Relaxed structures from a DFT study of gaseous Ni(MeCp)F; name: fluoro(methylcyclopentadienyl)nickel

They can include metastable forms and fragments. An ion may have rearranged or come apart. Learned potentials proposed many of the starting structures.

The neutral form of Ni(MeCp)F (6 C, 1 F, 7 H and 1 Ni atoms, triplet), relaxed in ωB97X-D3(BJ):
15
pbc="F F F"
Ni -0.899 0.365 1.242
C 1.083 0.432 0.409
C 0.157 0.121 -0.632
C -0.086 0.924 -1.878
C -0.485 -1.103 -0.274
C 0.046 -1.545 0.973
C 1.017 -0.595 1.396
H 1.717 1.318 0.448
H -1.12 0.804 -2.232
H 0.587 0.594 -2.686
H 0.096 1.994 -1.703
H -1.265 -1.6 -0.851
H -0.258 -2.439 1.519
H 1.589 -0.632 2.323
F -2.178 1.36 1.945

The cation of Ni(MeCp)F (6 C, 1 F, 7 H and 1 Ni atoms, charge +1, doublet), relaxed in ωB97X-D3(BJ):
15
pbc="F F F"
Ni -0.856 0.334 1.268
C 1.118 0.426 0.451
C 0.117 0.129 -0.573
C -0.192 0.95 -1.761
C -0.496 -1.154 -0.224
C 0.076 -1.588 0.966
C 1.083 -0.601 1.388
H 1.741 1.322 0.477
H -1.231 0.814 -2.091
H 0.468 0.604 -2.581
H 0.021 2.014 -1.588
H -1.29 -1.643 -0.791
H -0.186 -2.492 1.519
H 1.68 -0.665 2.301
F -2.055 1.552 1.238

The anion of Ni(MeCp)F (6 C, 1 F, 7 H and 1 Ni atoms, charge -1, doublet), relaxed in ωB97X-D3(BJ):
15
pbc="F F F"
Ni -1.114 0.679 1.023
C 1.06 0.433 0.456
C 0.077 0.169 -0.554
C -0.132 0.953 -1.825
C -0.505 -1.102 -0.234
C 0.19 -1.646 0.891
C 1.145 -0.709 1.312
H 1.716 1.307 0.483
H -1.163 0.837 -2.197
H 0.555 0.62 -2.627
H 0.042 2.029 -1.661
H -1.263 -1.614 -0.831
H -0.049 -2.589 1.389
H 1.782 -0.794 2.197
F -2.342 1.426 2.177
